Relaxed point defects in BaYAuTe3 (Cmcm)

Each is one defect in a periodic cell, named by the atoms that it adds and removes. Nearby atoms may have rearranged, and its site needn't be the most stable one. Unless it was free, the lattice is the bulk crystal's, which may come from another functional.

One Te vacancy (Au8Ba8Te23Y8, charge +2), relaxed in r2SCAN:
47
Lattice="-6.7241 -7.5348 0 4.4827 0 11.4956 -11.2068 7.5348 0" pbc="T T T"
Y -8.981 0.019 0.008
Y -4.484 0.038 0.156
Te -11.25 -2.074 0.572
Te -6.711 -2.086 0.646
Te -2.176 -2.058 0.633
Te -9.046 5.484 0.565
Au -15.191 -0.721 2.838
Te -13.424 1.28 2.788
Ba -6.738 3.831 2.848
Ba -4.524 -3.667 2.913
Ba -9.01 -3.49 2.874
Au -2.734 -0.733 2.899
Au -11.245 -0.539 2.874
Au -6.703 -0.473 2.886
Te -8.986 1.163 2.876
Ba -11.171 3.921 2.879
Te -4.45 1.287 2.965
Te -9.04 5.511 5.125
Te -11.246 -2.077 5.15
Te -6.718 -2.092 5.155
Te -2.186 -2.076 5.177
Y -13.462 0.044 5.602
Y -8.967 0.015 5.74
Y -4.482 -0.009 5.806
Y -0.017 -0.087 6.113
Te -4.574 -5.477 6.265
Te -11.219 2.093 6.332
Te -6.722 2.092 6.329
Te -2.167 2.061 6.285
Te -6.737 6.314 8.444
Ba -2.271 -3.888 8.564
Te -8.985 -1.158 8.588
Au -6.694 0.532 8.608
Au -2.17 0.557 8.6
Au 2.285 0.573 8.608
Ba -8.965 3.569 8.634
Ba -4.463 3.612 8.602
Ba -6.723 -3.83 8.663
Te -4.447 -1.156 8.654
Au -11.216 0.557 8.65
Te 0.033 -1.219 8.807
Te -6.73 2.089 10.892
Te -2.231 2.079 10.914
Te -4.428 -5.48 10.951
Te -11.314 2.071 10.96
Y -6.742 7.45 11.13
Y -8.992 -0.001 11.436

One Te vacancy (Au8Ba8Te23Y8, charge -2), loosely relaxed in r2SCAN:
47
Lattice="-6.7241 -7.5348 0 4.4827 0 11.4956 -11.2068 7.5348 0" pbc="T T T"
Y -13.444 -0.058 0.05
Y -11.141 7.468 0.315
Te -6.703 -2.075 0.536
Te -11.166 -2.103 0.573
Te -2.265 -2.09 0.621
Te -8.85 5.315 0.558
Ba -4.536 -3.597 2.838
Au -6.758 -0.489 2.844
Te -4.405 1.077 2.837
Au -6.79 -5.961 2.892
Ba -8.988 -3.624 2.854
Au -11.741 -0.765 2.89
Te -13.725 1.048 2.923
Te -9.095 1.039 2.884
Ba -11.36 3.743 2.875
Ba -6.766 3.673 2.886
Au -9.935 6.676 2.904
Te -2.288 -2.118 5.12
Te -11.149 -2.124 5.207
Te -6.726 -2.076 5.164
Te -8.839 5.3 5.252
Y 0.041 -0.106 5.475
Y -4.425 -0.043 5.713
Y -13.425 -0.108 5.812
Y -8.91 0.003 5.806
Te -4.499 -5.53 6.266
Te -2.174 2.033 6.258
Te -11.192 2.052 6.322
Te -6.676 2.073 6.358
Ba -2.26 -3.891 8.518
Te -0.107 -1.127 8.498
Ba -6.731 -3.982 8.56
Te -9.011 -1.233 8.644
Te -4.597 -1.212 8.626
Au -11.263 0.53 8.587
Au 2.085 0.549 8.627
Au -6.943 0.564 8.629
Au -2.525 0.58 8.576
Ba -4.528 3.667 8.66
Ba -9.01 3.76 8.708
Te -6.768 6.412 8.762
Te -4.389 -5.479 10.92
Te -11.217 2.037 10.939
Te -6.717 2.041 10.934
Te -2.184 2.058 10.875
Y 0.098 -0.05 11.434
Y -4.416 -0.012 11.474

One Ba vacancy (Au8Ba7Te24Y8, charge -2), relaxed in r2SCAN:
47
Lattice="-6.7241 -7.5348 0 4.4827 0 11.4956 -11.2068 7.5348 0" pbc="T T T"
Y -17.885 -0.008 0.007
Y -13.476 -0.046 0.013
Y -9.018 -0.013 0.058
Y -4.506 -0.013 0.08
Te -11.247 -2.059 0.617
Te -6.74 -2.133 0.596
Te -2.215 -2.101 0.602
Te -8.972 5.463 0.572
Au -15.704 -0.488 2.839
Te -6.829 -6.41 2.886
Ba -4.52 -3.772 2.872
Ba -9.116 -3.692 2.864
Au -6.804 -0.638 2.895
Au -2.68 -0.59 2.853
Au -10.84 -0.502 2.888
Te -13.387 1.162 2.854
Te -4.66 1.232 2.895
Te -8.811 1.299 2.865
Ba -11.088 3.888 2.864
Te -11.235 -2.068 5.143
Te -2.231 -2.106 5.143
Te -8.993 5.48 5.145
Te -6.739 -2.148 5.177
Y -13.474 -0.056 5.671
Y -8.993 -0.02 5.659
Y -4.504 -0.023 5.733
Y 0.007 -0.019 5.786
Te -4.493 -5.44 6.327
Te -11.226 2.077 6.321
Te -6.72 2.079 6.322
Te -2.264 2.084 6.299
Ba -2.241 -3.904 8.592
Te -4.427 -1.199 8.633
Te -8.911 -1.144 8.604
Au 2.269 0.531 8.601
Au -11.12 0.551 8.638
Au -6.537 0.599 8.593
Au -2.131 0.57 8.586
Ba -8.933 3.634 8.554
Ba -4.453 3.666 8.627
Te -6.696 6.379 8.597
Ba -6.732 -3.872 8.663
Te 0.03 -1.208 8.66
Te -4.493 -5.469 10.905
Te -11.203 2.127 10.894
Te -6.753 2.093 10.912
Te -2.244 2.052 10.884

One Y vacancy (Au8Ba8Te24Y7, charge -3), relaxed in r2SCAN:
47
Lattice="-6.7241 -7.5348 0 4.4827 0 11.4956 -11.2068 7.5348 0" pbc="T T T"
Y -13.481 0.018 0.058
Te -11.16 -2.091 0.601
Te -6.758 -2.088 0.591
Te -2.447 -2.146 0.625
Te -8.771 5.39 0.641
Ba -11.234 4.111 2.656
Te -6.764 -6.452 2.771
Ba -8.962 -3.781 2.813
Ba -4.519 -3.783 2.865
Au -11.222 -0.59 2.885
Au -2.338 -0.576 2.888
Au -15.668 -0.485 2.851
Au -6.901 -0.54 2.869
Te -4.561 1.144 2.867
Te -13.378 1.199 2.939
Te -9.032 1.23 2.885
Ba -6.703 3.897 2.923
Te -6.737 -2.09 5.149
Te -11.164 -2.102 5.195
Te -2.252 -2.112 5.18
Te -8.97 5.449 5.157
Y -0.001 0.034 5.615
Y -4.465 -0.02 5.733
Y -8.975 0.02 5.758
Y -13.437 -0.032 5.875
Te -4.468 -5.452 6.338
Te -11.188 2.114 6.31
Te -6.705 2.087 6.342
Te -2.28 2.103 6.306
Ba -6.733 -3.894 8.571
Te -4.421 -1.232 8.604
Te -0.074 -1.195 8.552
Te -8.891 -1.143 8.628
Au -6.557 0.538 8.626
Au 2.214 0.484 8.647
Au -11.125 0.577 8.601
Au -2.246 0.587 8.616
Ba -8.918 3.783 8.627
Ba -4.498 3.783 8.679
Te -6.688 6.451 8.715
Ba -2.228 -4.112 8.834
Te -4.679 -5.383 10.85
Te -10.999 2.143 10.865
Te -6.684 2.094 10.901
Te -2.284 2.092 10.894
Y 0.044 -0.017 11.438
Y -4.482 -0.001 11.492

One interstitial Te atom (Au8Ba8Te25Y8, charge -2), loosely relaxed in r2SCAN:
49
Lattice="-6.7241 -7.5348 0 4.4827 0 11.4956 -11.2068 7.5348 0" pbc="T T T"
Y -4.363 -0.13 0.019
Y -13.509 0.087 0.122
Y -8.909 0.188 0.198
Te -2.123 -2.153 0.538
Te -6.695 -2.14 0.548
Te -8.779 3.148 0.466
Te -11.263 -2.045 0.593
Te -9.141 6.211 1.013
Au -6.764 -0.365 2.592
Ba -4.454 -3.662 2.806
Ba -9.022 -3.504 2.837
Au -2.151 -0.564 2.752
Ba -11.059 3.964 2.836
Te -6.842 -6.177 2.923
Au -11.387 -0.681 2.932
Te -4.435 1.115 2.903
Te -13.305 1.34 3.001
Ba -6.709 3.772 2.968
Te -9.05 0.926 3.275
Au -15.649 -0.052 3.452
Te -6.71 -2.124 5.095
Te -2.234 -2.116 5.089
Te -8.934 5.411 5.224
Te -11.283 -2.18 5.28
Y -0.014 -0.01 5.738
Y -4.489 -0.105 5.8
Y -13.445 -0.008 5.851
Y -9.045 -0.211 6.032
Te -2.255 2.09 6.179
Te -6.731 1.981 6.288
Te -4.467 -5.448 6.393
Te -11.194 2.045 6.364
Au -2.228 0.242 8.161
Au -7.005 0.187 8.339
Ba -6.721 -3.818 8.415
Ba -8.956 3.645 8.528
Ba -2.219 -3.781 8.584
Te 0.124 -1.238 8.566
Ba -4.481 3.286 8.606
Au 2.49 0.548 8.677
Au -11.094 0.572 8.661
Te -6.625 6.314 8.706
Te -4.529 -1.153 8.757
Te -9.176 -1.423 8.872
Te -1.799 1.755 10.46
Te -6.986 1.867 10.569
Te -4.566 -5.311 10.849
Te -11.251 2.262 10.842
Y -2.371 -7.285 11.454

One interstitial Y atom (Au8Ba8Te24Y9, charge +3), loosely relaxed in r2SCAN:
49
Lattice="-6.7241 -7.5348 0 4.4827 0 11.4956 -11.2068 7.5348 0" pbc="T T T"
Y -4.353 -0.129 0.06
Y -13.465 0.447 0.119
Te -6.749 -2.092 0.556
Te -2.158 -2.138 0.613
Te -9.013 5.639 0.815
Te -11.201 -1.933 0.923
Au -6.808 -0.583 2.831
Te -8.961 1.176 2.837
Te -4.553 1.159 2.822
Te -6.724 -6.44 2.862
Ba -8.904 -3.768 2.869
Ba -4.531 -3.663 2.869
Au -2.37 -0.547 2.857
Te -13.446 1.25 3.002
Ba -11.189 3.889 3.004
Au -15.613 -0.423 3.233
Au -11.244 -0.338 3.283
Ba -6.734 3.792 3.387
Te -6.754 -2.112 5.134
Te -2.252 -2.141 5.121
Te -11.131 -2.164 5.277
Te -8.978 5.402 5.323
Y -4.488 -0.086 5.656
Y -8.981 -0.033 5.67
Y -0.012 -0.046 5.719
Y -13.387 -0.03 5.876
Te -2.288 2.095 6.18
Te -4.407 -5.521 6.298
Te -6.789 1.929 6.411
Te -11.149 2.066 6.408
Au -2.264 0.178 8.061
Ba -6.617 -4.018 8.223
Ba -4.597 3.531 8.328
Ba -2.226 -3.797 8.575
Te -4.554 -1.232 8.619
Te 0.07 -1.127 8.645
Au -11.225 0.6 8.708
Au 2.43 0.583 8.664
Ba -8.981 3.702 8.651
Te -6.653 6.335 8.72
Te -8.952 -1.172 8.75
Au -6.621 0.536 8.871
Te -2.202 1.769 10.588
Te -4.585 -5.352 10.879
Te -11.285 2.205 10.936
Y -8.959 -2.962 11.022
Te -6.619 2.23 10.965
Y -2.391 -7.395 11.453
Y -4.481 -0.04 11.478

One interstitial Au atom (Au9Ba8Te24Y8, charge +1), relaxed in r2SCAN:
49
Lattice="-6.7241 -7.5348 0 4.4827 0 11.4956 -11.2068 7.5348 0" pbc="T T T"
Y -4.434 -0.078 0.078
Y -13.395 -0.012 0.075
Te -11.223 -2.17 0.58
Te -6.703 -2.157 0.574
Te -2.229 -2.163 0.607
Au -8.917 2.889 0.566
Te -8.994 5.594 0.669
Au -11.28 -0.559 2.775
Au -2.342 -0.563 2.84
Au -6.791 -0.535 2.785
Te -6.748 -6.412 2.881
Ba -8.954 -3.683 2.879
Ba -4.501 -3.697 2.913
Te -13.443 1.182 2.911
Te -9.002 1.158 2.854
Te -4.524 1.176 2.875
Ba -11.241 3.931 3.026
Ba -6.691 3.913 3.031
Au -15.68 -0.523 3.06
Te -6.734 -2.048 5.125
Te -2.265 -2.059 5.182
Te -11.157 -2.02 5.16
Te -8.957 5.434 5.267
Y -4.488 0.017 5.745
Y -13.44 0.016 5.795
Y -8.942 0.021 5.847
Y 0.003 0.013 5.771
Te -4.464 -5.439 6.344
Te -11.194 2.107 6.339
Te -6.729 2.127 6.321
Te -2.236 2.125 6.259
Ba -6.709 -3.875 8.523
Au -6.614 0.508 8.538
Au -2.305 0.53 8.475
Ba -4.455 3.675 8.506
Ba -2.214 -3.888 8.646
Te -4.463 -1.227 8.59
Au 2.358 0.538 8.641
Au -11.143 0.557 8.596
Ba -8.995 3.71 8.625
Te -8.925 -1.158 8.672
Te -0.005 -1.111 8.651
Te -6.676 6.354 8.652
Te -2.14 2.024 10.804
Te -6.782 2.076 10.812
Te -4.54 -5.431 10.905
Te -11.197 2.028 10.937
Y -4.463 -0.137 11.46
Y 4.367 0.047 11.476

Ba in place of one Y atom (Au8Ba9Te24Y7, charge -1), relaxed in r2SCAN:
48
Lattice="-6.7241 -7.5348 0 4.4827 0 11.4956 -11.2068 7.5348 0" pbc="T T T"
Y -4.512 -0.002 0.041
Te -11.182 -2.09 0.585
Te -6.756 -2.114 0.603
Te -2.465 -2.212 0.695
Te -8.745 5.331 0.674
Ba -8.975 -3.675 2.839
Au -15.718 -0.496 2.849
Te -13.442 1.208 2.803
Au -2.251 -0.582 2.888
Au -11.268 -0.544 2.859
Au -6.766 -0.533 2.851
Te -8.989 1.187 2.855
Te -4.486 1.15 2.91
Ba -11.213 3.933 2.852
Ba -4.527 -3.708 2.973
Ba -6.682 3.84 2.951
Te -6.759 -6.35 3.088
Te -11.168 -2.079 5.14
Te -8.98 5.457 5.146
Te -6.753 -2.078 5.159
Te -2.244 -2.115 5.22
Y -13.44 0.028 5.638
Y -8.971 0.029 5.715
Y -4.471 -0.027 5.772
Y -0.005 -0.026 5.853
Te -4.465 -5.457 6.344
Te -11.2 2.116 6.265
Te -6.694 2.075 6.33
Te -2.276 2.087 6.351
Te -6.691 6.349 8.398
Ba -6.757 -3.837 8.543
Ba -8.914 3.707 8.514
Ba -2.24 -3.93 8.636
Te -4.461 -1.184 8.63
Te -8.967 -1.148 8.579
Au -6.694 0.532 8.64
Au -2.182 0.543 8.626
Au 2.267 0.498 8.64
Au -11.212 0.586 8.597
Te -0.006 -1.208 8.689
Ba -4.479 3.671 8.652
Te -4.704 -5.329 10.811
Te -10.983 2.21 10.792
Te -6.689 2.115 10.885
Te -2.263 2.086 10.903
Y -8.928 0.003 11.449
Y -4.482 -0.001 11.491
Ba 4.477 0 11.492

Ba in place of one Au atom (Au7Ba9Te24Y8, charge +1), loosely relaxed in r2SCAN:
48
Lattice="-6.7241 -7.5348 0 4.4827 0 11.4956 -11.2068 7.5348 0" pbc="T T T"
Y -17.839 -0.009 -0.001
Y -13.447 -0.013 0.063
Te -6.66 -2.142 0.388
Te -11.195 -2.121 0.555
Te -2.203 -2.132 0.554
Te -8.935 5.414 0.601
Au -15.949 -0.496 2.841
Te -6.917 -6.419 2.852
Ba -4.546 -3.876 2.858
Ba -8.827 -3.295 2.881
Au -11.616 -0.757 2.886
Au -2.821 -0.814 2.86
Ba -6.557 -0.126 2.886
Te -13.532 1.135 2.915
Te -9.402 1.168 2.878
Te -3.985 1.599 2.872
Ba -6.782 3.908 2.871
Ba -11.278 3.961 2.867
Te -8.925 5.431 5.129
Te -11.2 -2.143 5.22
Te -2.19 -2.109 5.174
Te -6.645 -2.16 5.376
Y 0.11 0.024 5.694
Y -13.431 -0.035 5.793
Y -9.064 -0.036 5.931
Y -4.254 0.011 5.874
Te -6.693 1.977 6.206
Te -4.426 -5.447 6.341
Te -11.215 2.086 6.336
Te -2.143 2.105 6.388
Te 0.005 -1.186 8.527
Ba -8.944 3.655 8.531
Ba -6.678 -3.906 8.644
Ba -2.201 -3.901 8.645
Te -4.448 -1.205 8.627
Au -11.157 0.509 8.585
Au 2.218 0.52 8.623
Au -6.608 0.57 8.577
Ba -4.454 3.652 8.62
Te -6.705 6.339 8.646
Te -8.926 -1.194 8.704
Au -2.249 0.578 8.651
Te -6.764 2.109 10.847
Te -4.386 -5.454 10.87
Te -11.148 2.068 10.884
Te -2.208 1.991 11.02
Y 0.211 -0.025 11.304
Y -4.601 0.032 11.367

Y in place of one Ba atom (Au8Ba7Te24Y9, charge +1), relaxed in r2SCAN:
48
Lattice="-6.7241 -7.5348 0 4.4827 0 11.4956 -11.2068 7.5348 0" pbc="T T T"
Y -8.854 -0.014 0.023
Y -0.003 -0.003 0.042
Y -4.452 -0.059 0.087
Te -6.715 -2.18 0.587
Te -2.171 -2.16 0.633
Te -8.811 5.393 0.623
Te -11.28 -2.066 0.655
Te -8.702 1.345 2.838
Au -9.494 6.842 2.84
Te -6.919 -6.401 2.903
Ba -4.501 -3.804 2.875
Ba -9.051 -3.727 2.868
Y -13.414 -2.123 2.868
Au -6.803 -0.678 2.871
Au -2.718 -0.653 2.876
Au -10.639 -0.497 2.893
Te -13.456 0.92 2.861
Te -4.653 1.219 2.886
Ba -11.189 3.728 2.875
Te -2.172 -2.16 5.135
Te -11.294 -2.084 5.082
Te -8.824 5.424 5.118
Te -6.722 -2.168 5.161
Y -8.854 0.027 5.643
Y -4.441 -0.067 5.7
Y 0.006 -0.041 5.79
Y -13.418 0.098 5.978
Te -4.487 -5.451 6.316
Te -2.211 2.038 6.302
Te -11.145 2.092 6.328
Te -6.663 2.061 6.326
Te -9.006 -1.245 8.511
Ba -6.715 -3.94 8.629
Ba -2.254 -3.797 8.612
Te -4.547 -1.166 8.637
Te 0.048 -1.175 8.641
Au -11.192 0.548 8.621
Au -2.276 0.504 8.607
Au 2.372 0.517 8.572
Au -6.902 0.57 8.604
Ba -4.445 3.498 8.605
Ba -8.936 3.649 8.617
Te -6.659 6.293 8.687
Te -4.464 -5.502 10.892
Te -2.176 2.033 10.886
Te -11.219 2.088 10.899
Te -6.664 2.067 10.92
Y -8.95 0.077 11.23

Y in place of one Au atom (Au7Ba8Te24Y9, charge +2), loosely relaxed in r2SCAN:
48
Lattice="-6.7241 -7.5348 0 4.4827 0 11.4956 -11.2068 7.5348 0" pbc="T T T"
Y -13.495 -0.002 0.052
Te -11.216 -2.119 0.57
Te -2.261 -2.117 0.553
Te -8.981 5.426 0.588
Te -6.714 -2.014 0.651
Te -6.716 -6.348 2.857
Ba -4.407 -3.76 2.873
Ba -8.983 -3.641 2.878
Au -11.429 -0.702 2.889
Au -2.028 -0.684 2.876
Au -15.695 -0.51 2.851
Y -6.733 -0.171 2.921
Te -13.439 1.163 2.898
Te -9.202 1.189 2.865
Te -4.263 1.189 2.862
Ba -11.225 3.945 2.862
Ba -6.757 3.934 2.867
Te -6.706 -2.06 5.14
Te -8.973 5.439 5.142
Te -11.219 -2.15 5.198
Te -2.249 -2.122 5.188
Y 0.027 -0.001 5.696
Y -13.471 -0.019 5.771
Y -9.12 -0.019 5.933
Y -4.327 0.019 5.898
Te -6.735 1.985 6.194
Te -4.479 -5.45 6.348
Te -11.239 2.098 6.316
Te -2.198 2.109 6.354
Au -6.6 0.561 8.539
Ba -8.962 3.667 8.544
Ba -6.715 -3.93 8.645
Ba -2.217 -3.933 8.641
Te -4.459 -1.239 8.631
Te -0.014 -1.178 8.567
Au -11.12 0.538 8.579
Au -2.265 0.561 8.646
Ba -4.493 3.675 8.613
Te -6.714 6.382 8.626
Te -8.922 -1.195 8.683
Au 2.216 0.54 8.664
Te -6.787 2.093 10.829
Te -4.441 -5.418 10.924
Te -11.2 2.075 10.896
Te -2.257 2.026 10.977
Y 0.133 0.016 11.317
Y -4.638 0.039 11.357
Y -6.71 7.518 11.492

Au in place of one Ba atom (Au9Ba7Te24Y8, charge -1), loosely relaxed in r2SCAN:
48
Lattice="-6.7241 -7.5348 0 4.4827 0 11.4956 -11.2068 7.5348 0" pbc="T T T"
Y -4.516 -0.029 0.025
Y -11.186 7.491 0
Te -6.743 -2.156 0.501
Te -2.234 -2.122 0.548
Te -8.978 5.424 0.459
Te -11.231 -2.098 0.551
Au -15.601 -0.474 2.639
Ba -9.057 -3.724 2.731
Te -6.79 -6.457 2.849
Ba -4.521 -3.766 2.795
Au -6.721 -0.653 2.784
Au -2.683 -0.6 2.81
Au -10.9 -0.443 2.766
Te -13.372 1.177 2.777
Te -4.645 1.248 2.829
Te -8.785 1.263 2.807
Ba -11.083 3.857 2.752
Te -11.201 -2.093 4.985
Te -9.089 5.555 4.99
Te -6.76 -2.113 5.102
Te -2.18 -2.132 5.072
Y -4.415 -0.093 5.603
Y -9.075 -0.03 5.576
Y -13.493 0.054 5.612
Y -0.053 0.044 5.813
Au -6.821 4.531 6.085
Te -11.228 2.135 6.232
Te -4.516 -5.392 6.256
Te -6.729 1.862 6.325
Te -2.292 2.118 6.251
Te -4.388 -1.167 8.536
Te -8.907 -1.138 8.524
Au -11.139 0.515 8.456
Au 2.316 0.523 8.464
Au -2.011 0.602 8.518
Te -6.704 6.35 8.512
Ba -2.242 -3.895 8.552
Ba -6.716 -3.828 8.624
Te 0.066 -1.227 8.605
Ba -8.978 3.557 8.635
Au -6.521 0.546 8.739
Ba -4.424 3.642 8.654
Te -4.488 -5.513 10.815
Te -11.237 2.033 10.806
Te -2.236 2.032 10.84
Te -6.754 2.115 10.916
Y -8.974 -0.09 11.449
Y -4.526 -0.035 11.476

Au in place of one Y atom (Au9Ba8Te24Y7, charge -2), loosely relaxed in r2SCAN:
48
Lattice="-6.7241 -7.5348 0 4.4827 0 11.4956 -11.2068 7.5348 0" pbc="T T T"
Y -8.965 0.002 0.014
Y -13.434 0.035 0.06
Te -2.459 -2.204 0.526
Te -11.135 -2.118 0.58
Te -6.751 -2.136 0.562
Te -8.739 5.396 0.587
Au -1.514 0.345 0.9
Ba -11.181 4.219 2.631
Ba -8.927 -3.816 2.807
Ba -4.504 -3.843 2.824
Au -11.128 -0.602 2.838
Au -7.008 -0.582 2.802
Au -15.402 -0.507 2.788
Te -4.631 1.139 2.845
Te -6.595 -6.491 2.891
Te -13.26 1.241 2.938
Te -9.017 1.271 2.881
Ba -6.687 3.92 2.892
Au -2.809 -0.835 3.074
Te -6.701 -2.105 5.099
Te -8.924 5.465 5.136
Te -2.137 -2.162 5.239
Te -11.13 -2.112 5.157
Y -8.943 0.006 5.73
Y -4.446 -0.057 5.771
Y 0.057 0.021 5.776
Y -13.397 -0.034 5.854
Te -4.446 -5.411 6.276
Te -11.144 2.109 6.296
Te -6.658 2.065 6.305
Te -2.263 2.081 6.263
Ba -6.755 -3.813 8.462
Au 2.24 0.488 8.485
Te -0.002 -1.254 8.571
Te -4.344 -1.246 8.612
Te -8.837 -1.101 8.618
Au -11.067 0.586 8.583
Au -6.396 0.573 8.607
Au -2.072 0.578 8.563
Ba -8.844 3.718 8.553
Ba -4.461 3.819 8.623
Te -6.662 6.49 8.726
Ba -2.144 -4.133 8.777
Te -4.717 -5.346 10.718
Te -2.286 2.099 10.824
Te -6.639 2.108 10.878
Te -10.965 2.163 10.864
Y -0.048 -0.008 11.414
